Relaxed surfaces of Ba2V5O9 (P4/mmm)

Miller indices refer to the conventional cell with roughly a = 3.9 Å, c = 11.6 Å. A slab's termination, or an adsorbate's site, needn't be the most stable one. Unless it was free, the lattice is the bulk crystal's, which may come from another functional.

A (100) slab (6 Ba, 27 O and 15 V atoms, net moment 2.5 μB), relaxed in PBEsol with the first 16 atoms held:
48
Lattice="3.8963 0 0 0 11.6457 0 0 0 25.5408" pbc="T T F"
O 1.948 0 11.796
Ba 0 1.948 11.796
O 1.948 3.916 11.796
O 0 5.823 11.796
V 1.948 5.823 11.796
O 1.948 7.73 11.796
Ba 0 9.697 11.796
O 0 0 13.744
V 1.948 0 13.744
O 1.948 1.92 13.744
O 0 3.916 13.744
V 1.948 3.921 13.744
V 0 5.823 13.744
O 0 7.73 13.744
V 1.948 7.725 13.744
O 1.948 9.726 13.744
O 1.948 0 7.908
Ba 0 2.031 7.938
O 1.948 3.927 7.92
O 0 5.823 7.927
O 1.948 7.719 7.92
Ba 0 9.614 7.938
V 1.948 5.823 8.068
O 0 0 9.779
V 1.948 0 9.752
O 1.948 1.933 9.781
V 1.948 3.957 9.82
V 0 5.823 9.8
V 1.948 7.689 9.82
O 1.948 9.713 9.781
O 0 3.902 9.867
O 0 7.744 9.867
O 1.948 0 15.704
Ba 0 1.947 15.725
O 1.948 3.886 15.733
O 0 5.823 15.69
O 1.948 7.76 15.733
Ba 0 9.699 15.725
V 1.948 5.823 15.784
V 1.948 0 17.512
V 0 5.823 17.521
O 0 0 17.634
V 1.948 3.802 17.601
V 1.948 7.844 17.601
O 1.948 1.912 17.678
O 1.948 9.734 17.678
O 0 4.006 17.961
O 0 7.639 17.961

A (201) slab (12 Ba, 54 O and 30 V atoms, net moment 2.1 μB), relaxed in PBEsol with the first 37 atoms held:
96
Lattice="3.8963 0 0 0 23.6151 0 0 0 27.012" pbc="T T F"
Ba 0 8.922 11.421
O 1.948 20.757 11.426
O 1.948 10.843 11.743
O 0 22.651 11.743
V 1.948 22.651 11.743
O 1.948 0.929 12.06
Ba 0 12.765 12.064
O 0 2.898 12.389
V 1.948 2.903 12.39
O 1.948 14.706 12.389
V 0 4.779 12.704
O 0 16.586 12.704
V 1.948 16.586 12.704
O 0 6.66 13.018
V 1.948 6.654 13.017
O 1.948 18.467 13.018
O 1.948 8.628 13.348
Ba 0 20.408 13.343
O 0 10.522 13.664
V 1.948 10.522 13.664
O 1.948 22.329 13.664
Ba 0 0.636 13.986
O 1.948 12.416 13.981
O 1.948 2.577 14.31
O 0 14.384 14.31
V 1.948 14.389 14.311
O 0 4.457 14.625
V 1.948 4.457 14.625
V 0 16.265 14.625
O 1.948 6.338 14.94
O 0 18.146 14.94
V 1.948 18.14 14.939
Ba 0 8.279 15.264
O 1.948 20.114 15.269
O 1.948 10.2 15.586
O 0 22.008 15.586
V 1.948 22.008 15.586
O 0 23.287 7.765
V 1.948 0.013 7.999
O 1.948 11.547 8.014
O 1.948 1.737 8.142
O 0 3.737 8.247
Ba 0 13.379 8.286
V 1.948 3.658 8.611
O 1.948 15.372 8.584
O 0 7.286 8.876
O 0 17.239 8.901
V 0 5.432 9.01
V 1.948 17.206 9.035
V 1.948 7.303 9.236
O 1.948 19.11 9.214
O 1.948 9.214 9.468
Ba 0 20.94 9.464
V 1.948 11.022 9.605
O 1.948 22.945 9.695
O 0 11.142 9.817
O 1.948 13.129 10.094
Ba 0 1.32 10.162
O 1.948 3.216 10.412
V 1.948 15.042 10.433
O 0 15.022 10.487
V 1.948 5.121 10.73
V 0 16.923 10.738
O 0 5.106 10.806
O 1.948 7.011 11.064
O 0 18.803 11.131
V 1.948 18.763 11.075
O 1.948 0.32 15.908
Ba 0 12.125 15.896
O 0 2.251 16.205
V 1.948 2.292 16.246
O 1.948 13.973 16.241
O 0 15.904 16.522
V 0 4.126 16.586
V 1.948 15.886 16.573
O 0 6.045 16.846
V 1.948 5.944 16.875
O 1.948 17.774 16.913
Ba 0 19.854 17.321
O 1.948 8.018 17.422
V 1.948 9.992 17.393
O 1.948 21.783 17.404
O 0 9.827 17.6
Ba 0 0.078 17.78
O 1.948 11.72 17.864
O 1.948 1.948 18.12
V 1.948 13.673 18.079
V 1.948 3.82 18.295
V 0 15.484 18.296
O 0 3.822 18.441
O 0 13.639 18.458
O 1.948 5.688 18.773
V 1.948 17.48 18.804
Ba 0 7.405 19.003
O 0 17.055 19.206
O 1.948 19.114 19.173

A (101) slab (12 Ba, 54 O and 30 V atoms, net moment 0.6 μB), relaxed in PBEsol with the first 36 atoms held:
96
Lattice="7.7926 0 0 3.8963 12.2803 0 0 0 26.8892" pbc="T T F"
O 1.948 3.675 11.595
O 5.844 3.675 11.595
O 5.844 9.803 11.599
O 9.741 9.803 11.599
V 1.948 1.854 12.204
O 3.896 1.854 12.204
V 5.844 1.854 12.204
O 7.793 1.854 12.204
O 3.896 7.994 12.204
V 5.844 7.994 12.204
O 7.793 7.994 12.204
V 9.741 7.994 12.204
O 1.948 0.034 12.813
O 5.844 0.034 12.813
O 5.844 6.186 12.809
O 9.741 6.186 12.809
Ba 3.896 4.32 13.433
Ba 7.793 4.32 13.433
O 3.896 10.421 13.447
V 5.844 10.416 13.448
O 7.793 10.421 13.447
V 9.741 10.416 13.448
O 1.948 2.472 14.052
O 5.844 2.472 14.052
V 3.896 8.613 14.052
V 7.793 8.613 14.052
Ba 3.896 0.625 14.67
Ba 7.793 0.625 14.67
O 3.896 6.804 14.657
V 5.844 6.809 14.655
O 7.793 6.804 14.657
V 9.741 6.809 14.655
O 1.948 4.911 15.29
O 5.844 4.911 15.29
O 5.844 11.039 15.294
O 9.741 11.039 15.294
O 6.483 1.399 7.646
O 1.258 1.286 7.666
O 9.749 8.455 7.935
O 3.885 0.768 8.382
O 3.971 6.725 8.512
O 7.715 6.739 8.508
V 2.166 0.418 8.69
V 5.621 0.474 8.667
V 5.845 6.529 8.744
V 9.737 6.772 8.65
O 9.831 11.08 9.006
O 1.942 4.939 9.136
O 5.781 11.006 9.069
O 5.851 4.822 9.177
Ba 7.826 3.106 9.44
V 9.755 9.111 9.574
Ba 3.86 3.225 9.683
O 3.93 9.172 9.733
O 7.761 9.203 9.717
V 5.837 9.197 9.862
O 1.941 1.217 10.275
O 5.848 1.24 10.268
V 3.91 7.352 10.293
V 7.776 7.376 10.288
V 1.93 5.584 10.938
O 3.892 5.561 11
V 5.861 5.56 10.984
O 7.795 5.563 10.988
Ba 3.866 11.595 11.011
Ba 7.825 11.559 11.075
V 1.948 3.133 15.882
O 3.904 3.088 15.929
V 5.845 3.098 15.913
O 7.785 3.088 15.93
O 3.899 9.225 15.864
O 7.79 9.224 15.864
V 5.845 9.282 15.88
V 9.741 9.212 15.958
O 1.947 1.244 16.561
O 5.844 1.201 16.636
O 5.845 7.449 16.558
O 9.741 7.378 16.672
V 9.741 11.529 17.037
Ba 3.965 5.543 17.195
Ba 7.723 5.543 17.195
V 5.844 11.756 17.435
O 3.816 11.724 17.452
O 7.872 11.724 17.451
V 3.874 9.874 17.561
V 7.815 9.875 17.561
O 5.844 3.623 17.709
O 1.947 3.683 17.744
V 9.741 8.415 18.21
Ba 3.846 1.983 18.298
Ba 7.843 1.982 18.3
V 5.844 8.052 18.362
O 3.83 8.379 18.669
O 7.859 8.379 18.668
O 1.948 0.085 19.001
O 5.845 6.481 19.009

A (001) slab (2 Ba, 9 O and 5 V atoms), relaxed in PBEsol with the first 5 atoms held:
16
Lattice="3.8963 0 0 0 3.8963 0 0 0 25.4782" pbc="T T F"
Ba 0 0 11.797
O 1.948 1.948 11.768
O 1.948 0 13.764
O 0 1.948 13.764
V 1.948 1.948 13.77
O 1.948 1.948 7.943
Ba 0 0 7.973
O 1.948 0 9.819
O 0 1.948 9.819
V 1.948 1.948 9.835
O 0 0 15.644
V 1.948 0 15.701
V 0 1.948 15.701
V 1.948 1.948 17.46
O 1.948 0 17.574
O 0 1.948 17.574
